Relaxed structures from a DFT study of these cases:
- HfCl4 adsorbed on a full inhibitor layer of trimethoxy(propyl)silane (bound by Si(nPr)(OMe)3 + H* → SiC5H13O2* + CH4O; 2.0 per nm²) on amorphous TiO2 with 4.1 OH per nm²
- the reaction O-H* + HfCl4 → O-HfCl3* + HCl at a full inhibitor layer of trimethoxy(propyl)silane (bound by Si(nPr)(OMe)3 + H* → SiC5H13O2* + CH4O; 2.0 per nm²) on amorphous TiO2 with 4.1 OH per nm²
- the reaction HfCl4 → HfCl4* (between the inhibitors) at a full inhibitor layer of trimethoxy(propyl)silane (bound by Si(nPr)(OMe)3 + H* → SiC5H13O2* + CH4O; 2.0 per nm²) on amorphous TiO2 with 4.1 OH per nm²
- the reaction O-[C5H13O2Si]* + HfCl4 → O-HfCl3* + [C5H13O2Si]Cl* at a full inhibitor layer of trimethoxy(propyl)silane (bound by Si(nPr)(OMe)3 + H* → SiC5H13O2* + CH4O; 2.0 per nm²) on amorphous TiO2 with 4.1 OH per nm²
- HfCl4 adsorbed on a full inhibitor layer of trimethoxy(propyl)silane (bound by Si(nPr)(OMe)3 + H* → SiC5H13O2* + CH4O; 2.0 per nm²), less one molecule per cell, on amorphous TiO2 with 4.1 OH per nm²
- the reaction O-H* + HfCl4 → O-HfCl3* + HCl at a full inhibitor layer of trimethoxy(propyl)silane (bound by Si(nPr)(OMe)3 + H* → SiC5H13O2* + CH4O; 2.0 per nm²), less one molecule per cell, on amorphous TiO2 with 4.1 OH per nm²
- the reaction O-[C5H13O2Si]* + HfCl4 → O-HfCl3* + [C5H13O2Si]Cl* at a full inhibitor layer of trimethoxy(propyl)silane (bound by Si(nPr)(OMe)3 + H* → SiC5H13O2* + CH4O; 2.0 per nm²), less one molecule per cell, on amorphous TiO2 with 4.1 OH per nm²

They can include metastable forms and reference structures, such as a clean host or a free molecule. Learned potentials proposed many of the starting structures, and made any amorphous part.

A slab (C15Cl4H42HfO81Si3Ti36), relaxed in r2SCAN+rVV10 with the first 47 atoms held:
182
Lattice="13 0 0 -6.5 11.2583 0 0 0 30" pbc="T T F"
O 7.145 3.862 6
O -3.152 5.491 6.403
O 4.19 3.112 6.476
O 3.922 0.177 6.751
Ti 8.773 4.061 6.781
O -2.293 8.465 6.923
O 9.6 2.466 7.042
Ti 5.65 3.967 7.069
Ti -2.344 6.75 7.475
Ti 3.905 1.723 7.724
O 5.365 5.664 7.66
Ti -2.189 10.043 7.885
O -0.652 6.258 7.987
Ti 9.406 1.253 8.396
O 8.118 4.448 8.43
O 4.618 8.38 8.356
O 4.009 11.092 8.418
O 5.609 2.754 8.466
O 7.615 0.843 8.588
O 2.293 1.978 8.579
O -0.467 9.516 8.633
O -3.709 9.711 8.83
Ti 5.281 6.845 9.042
O 4.681 0.531 9.054
O -3.212 6.684 9.059
O 7.301 7.459 9.077
O 1.489 4.777 9.332
O 6.505 10.214 9.357
Ti 4.756 9.804 9.48
Ti 6.247 1.338 9.596
Ti 8.244 5.801 9.605
Ti 0.101 5.889 9.558
Ti -5.105 9.102 9.731
O 9.809 2.031 9.945
O 3.756 6.204 9.909
Ti 1.299 1.832 10.098
Ti 0.307 9.35 10.187
O 2.165 9.78 10.227
O -0.526 1.768 10.281
O 6.402 5.481 10.282
O 0.693 7.411 10.531
Ti 2.87 4.807 10.566
O -1.097 5.112 10.661
O 4.293 3.589 10.766
O 5.373 8.192 10.752
O -0.17 11.157 10.923
O 1.778 0.325 10.963
O 6.778 2.57 11.058
Ti 10.989 1.414 11.201
O 8.889 5.041 11.158
O 1.815 3.077 11.343
O -1.393 8.991 11.269
O 4.391 10.701 11.317
Ti 5.812 4.255 11.44
O -4.361 8.716 11.395
Ti -2.463 4.946 11.827
Ti 2.635 10.132 11.971
O 8.749 0.718 12.136
O 10.688 3.058 12.123
O 1.977 5.521 12.097
Ti 1.505 7.291 12.293
Ti -2.841 8.565 12.323
O 4.723 5.587 12.412
Ti 5.07 7.501 12.362
O 3.113 8.123 12.355
O 0.908 9.351 12.412
O -2.438 6.759 12.526
Ti -0.785 10.436 12.601
Ti 2.084 0.043 12.732
Ti 7.438 1.842 12.675
O -2.728 10.601 12.743
O 6.827 7.036 12.95
O 11.864 1.19 13.08
Ti 1.844 3.353 13.204
O 6.378 3.852 13.298
O -5.763 10.254 13.328
O 6.239 0.741 13.467
O 1.994 1.599 13.609
O 5.334 8.863 13.628
O -2.261 4.736 13.776
O 0.429 6.818 13.809
Ti -1.47 2.987 13.857
O 0.232 3.723 13.915
H 0.172 5.883 13.887
Ti 5.283 10.76 13.886
O -3.799 8.17 14.045
Ti 7.298 8.38 14.017
O -1.178 9.153 13.963
O 8.404 2.546 14.119
O 3.427 10.538 14.08
O 3.29 3.904 14.164
Ti 4.787 4.879 14.217
Ti -2.957 6.421 14.412
O 4.322 6.542 14.809
H 7.081 0.33 15.022
Ti 7.525 4.095 15.039
O 8.518 5.583 15.024
Ti -0.349 8.199 15.205
O 1.462 8.738 15.154
O 10.801 2.42 15.377
O -1.654 6.848 15.524
O 5.882 11.103 15.554
O 7.825 0.293 15.65
O 5.904 4.55 15.684
O 6.784 7.956 15.706
Ti 9.094 1.804 15.785
Ti 2.608 9.941 15.76
O -4.573 10.626 15.765
H -2.52 10.726 15.912
H 0.489 2.394 16.001
Ti 5.073 7.538 16.144
H 2.952 2.125 16.243
O 4.057 8.985 16.331
H 1.813 4.402 16.448
C -3.362 10.284 16.445
O 8.206 3.142 16.527
H -3.248 9.201 16.452
Si 0.67 0.066 16.554
H 10.865 0.309 16.766
O 9.897 0.354 16.817
O -0.597 9.098 16.782
C 0.903 1.877 16.872
C 2.327 2.402 17.099
C 2.329 3.915 17.282
H 3.34 4.324 17.334
H 5.513 3.202 17.457
H 7.962 5.691 17.521
H -3.356 10.645 17.479
H 0.256 2.177 17.707
O 5.07 6.706 17.783
H -2.894 7.142 17.758
O 1.79 9.551 17.768
H -0.501 6.546 17.865
O 6.809 10.512 17.926
H 2.777 1.93 17.98
H 6.071 0.411 18.184
H 1.821 4.193 18.208
H 1.25 6.661 18.23
Si 0.156 9.383 18.187
H 7.825 8.06 18.317
C 5.666 3.121 18.53
C 7.73 5.907 18.567
C 0.24 6.773 18.638
H 3.167 8.321 18.721
H 3.534 10.069 18.744
H 6.716 2.935 18.755
C -3.196 7.352 18.787
C 2.75 9.321 18.831
Si 5.918 5.857 18.852
C 8.293 7.291 18.942
H 5.049 2.334 18.952
C -0.445 10.927 18.994
H -2.805 8.336 19.057
O 5.248 4.357 19.157
H 8.206 5.13 19.174
O 0.039 8.088 19.16
C -5.817 10.897 19.244
H 1.102 0.647 19.279
H -1.502 10.795 19.262
H -2.708 6.62 19.434
H 0.131 6.067 19.458
H -5.075 10.197 19.636
H 2.258 9.403 19.8
H 7.892 0.305 19.949
H 6.298 10.871 19.884
H 8.034 7.521 19.982
H 5.544 8.406 19.979
C 6.835 0.189 20.211
O 5.551 6.374 20.406
H 6.483 1.192 20.46
Cl 2.658 5.518 20.655
C 5.286 7.735 20.799
H 4.228 7.822 21.04
H 0.518 9.544 21.274
Cl 3.839 2.316 21.419
Hf 4.722 4.507 21.393
C 0.181 10.569 21.445
Cl 7.03 3.836 21.586
H 5.892 7.955 21.675
H -0.868 10.518 21.744
H 0.742 10.981 22.285
Cl 4.613 5.422 23.535

A slab (C15Cl4H42HfO81Si3Ti36), relaxed in r2SCAN+rVV10 with the first 47 atoms held:
182
Lattice="13 0 0 -6.5 11.2583 0 0 0 30" pbc="T T F"
O 7.145 3.862 6
O -3.152 5.491 6.403
O 4.19 3.112 6.476
O 3.922 0.177 6.751
Ti 8.773 4.061 6.781
O -2.293 8.465 6.923
O 9.6 2.466 7.042
Ti 5.65 3.967 7.069
Ti -2.344 6.75 7.475
Ti 3.905 1.723 7.724
O 5.365 5.664 7.66
Ti -2.189 10.043 7.885
O -0.652 6.258 7.987
Ti 9.406 1.253 8.396
O 8.118 4.448 8.43
O 4.618 8.38 8.356
O 4.009 11.092 8.418
O 5.609 2.754 8.466
O 7.615 0.843 8.588
O 2.293 1.978 8.579
O -0.467 9.516 8.633
O -3.709 9.711 8.83
Ti 5.281 6.845 9.042
O 4.681 0.531 9.054
O -3.212 6.684 9.059
O 7.301 7.459 9.077
O 1.489 4.777 9.332
O 6.505 10.214 9.357
Ti 4.756 9.804 9.48
Ti 6.247 1.338 9.596
Ti 8.244 5.801 9.605
Ti 0.101 5.889 9.558
Ti -5.105 9.102 9.731
O 9.809 2.031 9.945
O 3.756 6.204 9.909
Ti 1.299 1.832 10.098
Ti 0.307 9.35 10.187
O 2.165 9.78 10.227
O -0.526 1.768 10.281
O 6.402 5.481 10.282
O 0.693 7.411 10.531
Ti 2.87 4.807 10.566
O -1.097 5.112 10.661
O 4.293 3.589 10.766
O 5.373 8.192 10.752
O -0.17 11.157 10.923
O 1.778 0.325 10.963
O 6.781 2.574 11.066
Ti 10.991 1.414 11.201
O 8.898 5.036 11.155
O 1.809 3.082 11.341
O -1.39 8.982 11.263
O 4.377 10.714 11.28
Ti 5.806 4.263 11.444
O -4.382 8.752 11.423
Ti -2.455 4.941 11.831
Ti 2.657 10.129 11.962
O 10.694 3.046 12.14
O 1.974 5.527 12.099
O 8.763 0.71 12.157
Ti 1.516 7.301 12.293
Ti -2.834 8.571 12.325
O 4.707 5.611 12.379
Ti 5.083 7.531 12.376
O 3.124 8.15 12.373
O 0.915 9.352 12.412
O -2.444 6.759 12.519
Ti -0.763 10.434 12.604
Ti 2.133 0.068 12.73
Ti 7.453 1.842 12.674
O -2.698 10.608 12.729
O 6.812 7.022 12.966
O 11.901 1.172 13.1
Ti 1.871 3.38 13.207
O 6.343 3.888 13.311
O 6.244 0.745 13.459
O 5.433 8.972 13.548
O 2.134 1.632 13.593
O -5.569 10.315 13.616
O -2.21 4.744 13.776
O 0.453 6.847 13.814
Ti -1.46 2.977 13.869
O 0.251 3.686 13.92
H 0.194 5.914 13.903
Ti 7.326 8.373 14.022
O -1.18 9.146 13.952
Ti 5.329 10.815 14.026
O 8.377 2.575 14.115
O -3.773 8.166 14.059
O 3.278 3.992 14.195
Ti 4.788 4.948 14.194
O 3.476 10.58 14.153
Ti -2.92 6.422 14.418
O 4.345 6.657 14.719
H 7.091 0.342 14.942
Ti 7.503 4.131 15.039
O 8.547 5.583 15.002
Ti -0.345 8.233 15.223
O 1.463 8.782 15.179
O 10.772 2.426 15.38
O -1.615 6.849 15.533
O 7.806 0.309 15.605
O 5.896 4.666 15.677
O 6.789 7.99 15.706
O 5.907 11.193 15.671
Ti 9.064 1.822 15.809
Ti 2.61 9.987 15.8
H 1.85 1.866 15.987
H -3.821 9.907 15.999
Ti 5.066 7.574 16.127
H 0.302 2.618 16.242
O 4.087 9.038 16.351
O 8.16 3.169 16.524
C 1.056 1.994 16.732
H 2.989 3.972 16.784
O -0.64 9.139 16.786
O 9.73 0.408 16.927
Si 0.263 0.351 17.007
H 1.404 4.703 16.998
C -3.851 10.303 17.019
H -3.306 11.252 17.048
H 10.607 0.418 17.375
H 5.128 3.246 17.441
H 7.81 5.921 17.385
C 2.177 4.111 17.501
O -5.191 10.458 17.476
H -3.35 9.591 17.674
O 4.986 6.729 17.756
H -2.933 7.108 17.835
O 1.759 9.494 17.784
C 1.607 2.766 17.938
H -0.478 6.591 18.031
H 6.175 0.521 18.063
O 12.093 0.373 18.168
Si 0.112 9.461 18.185
H 2.553 4.683 18.349
H 2.376 2.183 18.456
H 6.514 2.974 18.535
C 5.442 3.163 18.479
C 7.642 5.861 18.464
H 1.224 6.77 18.554
H 0.814 2.936 18.673
H 3.167 8.276 18.699
H 8.084 4.923 18.811
Si 5.84 5.868 18.812
H 7.919 7.993 18.79
H 3.46 10.029 18.833
C 0.179 6.894 18.852
C -3.159 7.026 18.902
C 2.702 9.249 18.856
C -0.392 11.079 18.906
H 4.897 2.373 18.988
O 5.129 4.398 19.162
C 8.341 7.047 19.153
O -0.086 8.243 19.24
H -1.453 11.031 19.184
H -2.731 6.087 19.261
H -2.649 7.841 19.42
C 12.352 0.361 19.575
H -0.004 6.253 19.713
H 8 0.342 19.823
H 2.187 9.254 19.816
H 6.491 10.773 19.834
H -0.162 1.285 19.891
H 5.517 8.444 19.912
C 6.938 0.336 20.094
H 11.396 0.274 20.092
H 8.155 7.004 20.23
H 6.678 1.379 20.286
O 5.524 6.419 20.365
C 5.327 7.788 20.763
Cl 2.659 5.561 20.901
H 4.297 7.9 21.102
H 0.474 9.75 21.271
Cl 7.125 3.937 21.446
Hf 4.794 4.571 21.447
C 0.217 10.806 21.378
Cl 3.956 2.371 21.568
H 6.018 8.011 21.574
H -0.833 10.855 21.675
H 0.807 11.225 22.194
Cl 4.873 5.504 23.582

A slab (C15H42O81Si3Ti36), relaxed in r2SCAN+rVV10 with the first 47 atoms held:
177
Lattice="13 0 0 -6.5 11.2583 0 0 0 30" pbc="T T F"
O 7.145 3.862 6
O -3.152 5.491 6.403
O 4.19 3.112 6.476
O 3.922 0.177 6.751
Ti 8.773 4.061 6.781
O -2.293 8.465 6.923
O 9.6 2.466 7.042
Ti 5.65 3.967 7.07
Ti -2.344 6.75 7.475
Ti 3.905 1.723 7.724
O 5.365 5.664 7.66
Ti -2.189 10.043 7.885
O -0.652 6.258 7.987
Ti 9.406 1.253 8.396
O 8.118 4.448 8.43
O 4.618 8.38 8.356
O 4.009 11.092 8.418
O 5.609 2.754 8.466
O 7.615 0.843 8.588
O 2.293 1.978 8.579
O -0.467 9.516 8.633
O -3.709 9.711 8.83
Ti 5.281 6.845 9.042
O 4.681 0.531 9.054
O -3.212 6.684 9.059
O 7.301 7.459 9.077
O 1.489 4.777 9.332
O 6.505 10.214 9.357
Ti 4.756 9.804 9.48
Ti 6.247 1.338 9.596
Ti 8.244 5.801 9.605
Ti 0.101 5.889 9.558
Ti -5.105 9.102 9.731
O 9.809 2.031 9.945
O 3.756 6.204 9.909
Ti 1.299 1.832 10.098
Ti 0.307 9.35 10.187
O 2.165 9.78 10.227
O -0.526 1.768 10.281
O 6.402 5.481 10.282
O 0.693 7.411 10.531
Ti 2.87 4.807 10.566
O -1.097 5.112 10.661
O 4.293 3.589 10.766
O 5.373 8.192 10.752
O -0.17 11.157 10.923
O 1.778 0.325 10.963
O 6.78 2.57 11.056
Ti 10.988 1.416 11.201
O 8.891 5.046 11.159
O 1.82 3.079 11.335
O -1.388 8.988 11.288
O 4.389 10.706 11.304
Ti 5.811 4.256 11.441
O -4.367 8.717 11.401
Ti -2.462 4.955 11.831
Ti 2.644 10.135 11.971
O 8.753 0.718 12.143
O 10.684 3.062 12.123
O 1.975 5.523 12.095
Ti 1.509 7.294 12.293
Ti -2.85 8.567 12.333
O 4.721 5.586 12.404
Ti 5.075 7.501 12.365
O 3.116 8.126 12.358
O 0.914 9.352 12.418
O -2.438 6.763 12.54
Ti -0.774 10.428 12.611
Ti 2.097 0.055 12.732
Ti 7.437 1.847 12.674
O -2.725 10.594 12.755
O 6.828 7.026 12.955
O 11.867 1.191 13.083
Ti 1.841 3.365 13.192
O 6.374 3.851 13.298
O -5.729 10.272 13.378
O 6.242 0.744 13.466
O 2.002 1.612 13.607
O 5.36 8.882 13.604
O -2.27 4.738 13.781
O 0.432 6.832 13.813
Ti -1.477 2.996 13.853
O 0.22 3.748 13.872
H 0.166 5.898 13.882
Ti 5.312 10.774 13.908
Ti 7.295 8.372 14.021
O -1.15 9.179 14.006
O 8.401 2.554 14.119
O -3.794 8.174 14.058
O 3.451 10.53 14.08
O 3.274 3.92 14.163
Ti 4.784 4.877 14.214
Ti -2.961 6.422 14.43
O 4.327 6.551 14.779
H 7.107 0.315 14.989
O 8.515 5.578 15.04
Ti 7.51 4.095 15.058
Ti -0.337 8.197 15.236
O 1.472 8.734 15.186
O 10.796 2.435 15.379
O -1.647 6.848 15.534
O 7.844 0.278 15.626
O 5.892 11.146 15.577
O 5.884 4.535 15.684
O 6.782 7.949 15.705
Ti 9.092 1.803 15.773
H 0.567 2.544 15.782
Ti 2.646 9.933 15.752
O -4.585 10.669 15.878
H -2.531 10.781 16.024
Ti 5.074 7.496 16.157
H 2.981 2.313 16.271
O 4.079 8.973 16.343
H 1.822 4.59 16.394
O 8.189 3.12 16.535
H -3.251 9.249 16.543
Si 0.677 0.241 16.558
C -3.374 10.333 16.552
C 0.882 2.069 16.71
H 10.881 0.334 16.753
O 9.911 0.358 16.802
O -0.586 9.053 16.846
C 2.28 2.584 17.067
C 2.28 4.099 17.258
H 3.286 4.504 17.375
H 6.009 0.645 17.488
H 0.159 2.398 17.467
H 8.043 6.681 17.571
H -3.377 10.682 17.59
O 5.037 6.639 17.745
H 9.696 4.806 17.778
O 1.803 9.594 17.779
H 2.641 2.097 17.979
H 7.374 8.985 17.98
H 1.703 4.38 18.144
H -2.553 6.374 18.087
Si 0.153 9.689 18.133
O -6.117 11.012 18.08
H 7.208 4.455 18.373
C 6.172 0.187 18.469
C 9.71 5.659 18.46
H 5.712 9.355 18.492
C 8.329 6.294 18.555
H -0.271 6.898 18.562
C 6.752 9.678 18.552
H 4.87 3.258 18.666
H 3.326 8.562 18.735
H 8.211 0.821 18.849
H 3.421 10.339 18.835
C 2.755 9.479 18.865
H 5.206 0.209 18.986
C 7.25 5.32 19.047
H 7.027 2.069 19.1
Si 5.555 6.059 19.177
H 8.372 7.162 19.224
C 7.212 1.003 19.256
H -2.954 5.299 19.437
H 1.208 7.159 19.52
C 0.136 7.371 19.46
O -0.106 8.777 19.46
H 7.057 9.652 19.598
C 4.617 3.572 19.685
O 4.493 4.98 19.794
H 2.224 9.452 19.815
H 3.659 3.125 19.955
H 7.532 4.914 20.028
O 5.507 7.362 20.17
H -0.358 6.945 20.332
H 5.385 3.197 20.367
C 7.195 0.701 20.749
H 0.862 10.899 20.95
H 6.225 0.956 21.184
H 7.961 1.271 21.278
C 5.858 7.264 21.541
H 6.917 7.009 21.662
H 5.681 8.234 22.006
H 5.252 6.511 22.053

A slab (C15H42O81Si3Ti36), relaxed in r2SCAN+rVV10 with the first 47 atoms held:
177
Lattice="13 0 0 -6.5 11.2583 0 0 0 30" pbc="T T F"
O 7.145 3.862 6
O -3.152 5.491 6.403
O 4.19 3.112 6.476
O 3.922 0.177 6.751
Ti 8.773 4.061 6.781
O -2.293 8.465 6.923
O 9.6 2.466 7.042
Ti 5.65 3.967 7.07
Ti -2.344 6.75 7.475
Ti 3.905 1.723 7.724
O 5.365 5.664 7.66
Ti -2.189 10.043 7.885
O -0.652 6.258 7.987
Ti 9.406 1.253 8.396
O 8.118 4.448 8.43
O 4.618 8.38 8.356
O 4.009 11.092 8.418
O 5.609 2.754 8.466
O 7.615 0.843 8.588
O 2.293 1.978 8.579
O -0.467 9.516 8.633
O -3.709 9.711 8.83
Ti 5.281 6.845 9.042
O 4.681 0.531 9.054
O -3.212 6.684 9.059
O 7.301 7.459 9.077
O 1.489 4.777 9.332
O 6.505 10.214 9.357
Ti 4.756 9.804 9.48
Ti 6.247 1.338 9.596
Ti 8.244 5.801 9.605
Ti 0.101 5.889 9.558
Ti -5.105 9.102 9.731
O 9.809 2.031 9.945
O 3.756 6.204 9.909
Ti 1.299 1.832 10.098
Ti 0.307 9.35 10.187
O 2.165 9.78 10.227
O -0.526 1.768 10.281
O 6.402 5.481 10.282
O 0.693 7.411 10.531
Ti 2.87 4.807 10.566
O -1.097 5.112 10.661
O 4.293 3.589 10.766
O 5.373 8.192 10.752
O -0.17 11.157 10.923
O 1.778 0.325 10.963
O 6.781 2.571 11.054
Ti 10.989 1.417 11.201
O 8.893 5.048 11.161
O 1.819 3.078 11.341
O -1.394 8.991 11.278
O 4.387 10.709 11.297
Ti 5.812 4.255 11.439
O -4.373 8.722 11.404
Ti -2.458 4.955 11.832
Ti 2.647 10.133 11.968
O 8.751 0.717 12.141
O 10.689 3.062 12.127
O 1.976 5.522 12.1
Ti 1.506 7.292 12.293
Ti -2.851 8.571 12.33
O 4.71 5.585 12.391
Ti 5.066 7.505 12.366
O 3.114 8.129 12.355
O 0.911 9.354 12.415
O -2.439 6.767 12.535
Ti -0.777 10.431 12.602
Ti 2.094 0.05 12.734
Ti 7.437 1.842 12.668
O -2.726 10.595 12.755
O 6.815 7.011 12.968
O 11.878 1.185 13.083
Ti 1.859 3.365 13.207
O 6.362 3.853 13.299
O -5.723 10.267 13.398
O 6.235 0.745 13.461
O 2.031 1.61 13.606
O 5.363 8.889 13.594
O -2.225 4.752 13.779
O 0.426 6.832 13.807
Ti -1.463 2.996 13.853
O 0.243 3.721 13.905
H 0.163 5.898 13.884
Ti 5.324 10.776 13.918
Ti 7.293 8.355 14.031
O -1.162 9.156 13.978
O 8.403 2.568 14.098
O -3.793 8.172 14.061
O 3.456 10.538 14.072
O 3.275 3.925 14.211
Ti 4.777 4.899 14.201
Ti -2.933 6.434 14.431
O 4.29 6.579 14.735
H 7.09 0.316 14.986
Ti 7.512 4.117 15.039
O 8.551 5.573 15.022
Ti -0.337 8.216 15.229
O 1.477 8.731 15.171
O 10.793 2.443 15.371
O 7.838 0.282 15.609
O -1.63 6.86 15.555
O 5.896 11.15 15.594
O 5.907 4.633 15.661
O 6.755 7.935 15.706
Ti 2.642 9.942 15.736
Ti 9.083 1.809 15.753
H -2.589 10.224 15.811
H 0.695 2.562 15.886
O -4.552 10.77 15.857
H 3.64 0.706 16.054
Ti 5.032 7.49 16.14
O 4.083 8.993 16.324
C -3.213 10.959 16.31
O 8.166 3.114 16.513
Si 0.672 0.235 16.586
H 10.871 0.336 16.734
O 9.902 0.369 16.788
C 0.869 2.054 16.838
O -0.597 9.165 16.786
H -0.236 4.634 17.033
H 1.92 2.254 17.079
H 3.604 4.188 17.436
H -3.134 10.812 17.393
H 6.188 0.834 17.649
H 7.68 6.515 17.573
H -1.074 2.395 17.732
H 5.065 3.214 17.677
O 4.861 6.646 17.726
O 1.795 9.604 17.747
C -0.03 2.663 17.921
H -2.981 5.751 17.891
H 7.642 8.953 17.907
C 0.085 4.181 17.977
H 7.721 4.835 18.038
Si 0.147 9.747 18.096
O -6.098 10.898 18.073
C 4.195 3.645 18.18
H 1.119 4.487 18.16
C 7.911 5.846 18.407
H -0.875 7.031 18.549
H 5.959 9.098 18.468
C 6.955 9.549 18.513
C 6.251 0.231 18.562
H 3.59 2.837 18.597
H 3.258 8.51 18.725
H -0.539 4.596 18.771
C 9.387 5.975 18.755
C 2.74 9.46 18.836
H 3.453 10.28 18.787
H 0.226 2.229 18.891
H 0.873 7.049 18.882
H 5.258 0.26 19.026
H 8.28 0.797 19.045
H 6.993 2.918 18.989
H -3.376 6.991 19.088
O 4.586 4.487 19.247
Si 5.175 6.007 19.203
C -0.108 7.378 19.244
O -0.157 8.796 19.386
C 7.292 0.843 19.514
H 9.663 5.289 19.562
C 6.981 6.143 19.584
H 7.288 9.547 19.552
H 2.208 9.484 19.786
C 6.982 2.288 19.88
H 7.167 7.151 19.974
H 2.538 5.874 20.214
H -0.285 6.932 20.223
H 5.997 2.384 20.34
H 7.351 0.238 20.425
H 7.196 5.463 20.418
O 4.388 6.836 20.372
H 7.723 2.684 20.578
C 3.122 6.485 20.907
H 2.567 7.399 21.127
H 3.252 5.92 21.833

A slab (C15H42O81Si3Ti36), relaxed in r2SCAN+rVV10 with the first 47 atoms held:
177
Lattice="13 0 0 -6.5 11.2583 0 0 0 30" pbc="T T F"
O 7.145 3.862 6
O -3.152 5.491 6.403
O 4.19 3.112 6.476
O 3.922 0.177 6.751
Ti 8.773 4.061 6.781
O -2.293 8.465 6.923
O 9.6 2.466 7.042
Ti 5.65 3.967 7.07
Ti -2.344 6.75 7.475
Ti 3.905 1.723 7.724
O 5.365 5.664 7.66
Ti -2.189 10.043 7.885
O -0.652 6.258 7.987
Ti 9.406 1.253 8.396
O 8.118 4.448 8.43
O 4.618 8.38 8.356
O 4.009 11.092 8.418
O 5.609 2.754 8.466
O 7.615 0.843 8.588
O 2.293 1.978 8.579
O -0.467 9.516 8.633
O -3.709 9.711 8.83
Ti 5.281 6.845 9.042
O 4.681 0.531 9.054
O -3.212 6.684 9.059
O 7.301 7.459 9.077
O 1.489 4.777 9.332
O 6.505 10.214 9.357
Ti 4.756 9.804 9.48
Ti 6.247 1.338 9.596
Ti 8.244 5.801 9.605
Ti 0.101 5.889 9.558
Ti -5.105 9.102 9.731
O 9.809 2.031 9.945
O 3.756 6.204 9.909
Ti 1.299 1.832 10.098
Ti 0.307 9.35 10.187
O 2.165 9.78 10.227
O -0.526 1.768 10.281
O 6.402 5.481 10.282
O 0.693 7.411 10.531
Ti 2.87 4.807 10.566
O -1.097 5.112 10.661
O 4.293 3.589 10.766
O 5.373 8.192 10.752
O -0.17 11.157 10.923
O 1.778 0.325 10.963
O 6.777 2.569 11.057
Ti 10.989 1.416 11.201
O 8.889 5.043 11.158
O 1.813 3.081 11.338
O -1.388 8.99 11.279
O 4.391 10.703 11.315
Ti 5.812 4.256 11.442
O -4.364 8.711 11.397
Ti -2.463 4.949 11.828
Ti 2.636 10.138 11.971
O 8.747 0.722 12.138
O 10.689 3.061 12.12
O 1.972 5.52 12.097
Ti 1.508 7.292 12.29
Ti -2.845 8.564 12.325
O 4.717 5.581 12.407
Ti 5.07 7.494 12.361
O 3.113 8.123 12.355
O 0.912 9.352 12.417
O -2.436 6.759 12.533
Ti -0.78 10.434 12.604
Ti 2.09 0.051 12.734
Ti 7.435 1.85 12.678
O -2.726 10.595 12.75
O 6.826 7.026 12.945
O 11.861 1.19 13.081
Ti 1.839 3.37 13.2
O 6.383 3.852 13.296
O -5.763 10.263 13.321
O 6.239 0.745 13.466
O 1.994 1.614 13.596
O 5.34 8.867 13.613
O -2.273 4.734 13.778
O 0.433 6.822 13.811
Ti -1.476 2.991 13.857
O 0.224 3.731 13.915
H 0.168 5.888 13.883
Ti 5.291 10.76 13.882
O -3.788 8.177 14.047
Ti 7.303 8.381 13.998
O -1.156 9.166 13.987
O 8.404 2.55 14.125
O 3.432 10.536 14.072
O 3.273 3.923 14.173
Ti 4.786 4.879 14.22
Ti -2.961 6.421 14.42
O 4.347 6.547 14.797
H 7.084 0.331 15.021
O 8.515 5.587 15.04
Ti 7.519 4.097 15.057
Ti -0.34 8.187 15.214
O 1.466 8.729 15.18
O 10.802 2.425 15.38
O -1.644 6.835 15.523
O 7.828 0.291 15.65
O 5.896 11.105 15.554
O 5.892 4.521 15.683
O 6.809 7.99 15.691
H -2.489 10.472 15.68
O -4.523 10.719 15.707
Ti 9.091 1.806 15.783
Ti 2.624 9.942 15.752
H 0.422 2.427 16.006
Ti 5.098 7.546 16.144
H 2.903 2.279 16.237
O 4.061 8.994 16.331
H 1.682 4.493 16.443
C -3.315 10.356 16.38
Si 0.701 0.096 16.517
O 8.207 3.135 16.541
H 10.876 0.313 16.741
H -3.363 9.312 16.701
O 9.909 0.356 16.806
O -0.592 9.05 16.824
C 0.869 1.912 16.863
C 2.262 2.511 17.094
C 2.187 4.022 17.291
H -3.127 10.994 17.251
H 3.174 4.474 17.397
H 5.154 3.22 17.629
H 0.209 2.158 17.706
H -2.98 6.452 17.745
O 5.085 6.713 17.737
O 1.799 9.582 17.782
H 7.77 5.246 17.948
O 6.895 10.525 17.897
H 2.741 2.057 17.968
H -0.317 6.454 18.146
H 7.903 7.771 18.061
H 6.087 0.454 18.163
H 1.618 4.259 18.194
Si 0.172 9.408 18.197
H 1.418 6.812 18.369
C 5.409 3.27 18.691
C -3.205 6.955 18.688
H -2.675 7.911 18.688
H 3.277 8.458 18.708
H 6.489 3.128 18.789
C 0.431 6.845 18.843
C 2.772 9.413 18.841
H 3.492 10.225 18.774
C 7.542 5.795 18.869
C 8.292 7.134 18.863
Si 5.701 5.938 19.046
C -0.466 10.963 18.964
C -5.473 10.806 19.138
H 1.43 0.565 19.173
H 4.898 2.463 19.218
H -1.534 10.822 19.177
O 4.984 4.494 19.265
O 0.092 8.169 19.254
H -4.66 10.096 19.315
H -2.789 6.348 19.496
H 5.571 8.679 19.568
H 7.919 5.167 19.687
H 0.454 6.213 19.73
H 8.1 7.665 19.801
H 2.273 9.431 19.811
H 6.792 10.703 19.938
H 7.822 0.327 20.017
C 6.751 0.224 20.22
H 6.397 1.235 20.437
O 5.245 6.777 20.374
C 5.424 8.171 20.527
H 4.537 8.588 21.011
H 6.288 8.373 21.166
H 0.397 9.595 21.304
C 0.025 10.61 21.449
H -1.044 10.53 21.668
H 0.513 11.035 22.327
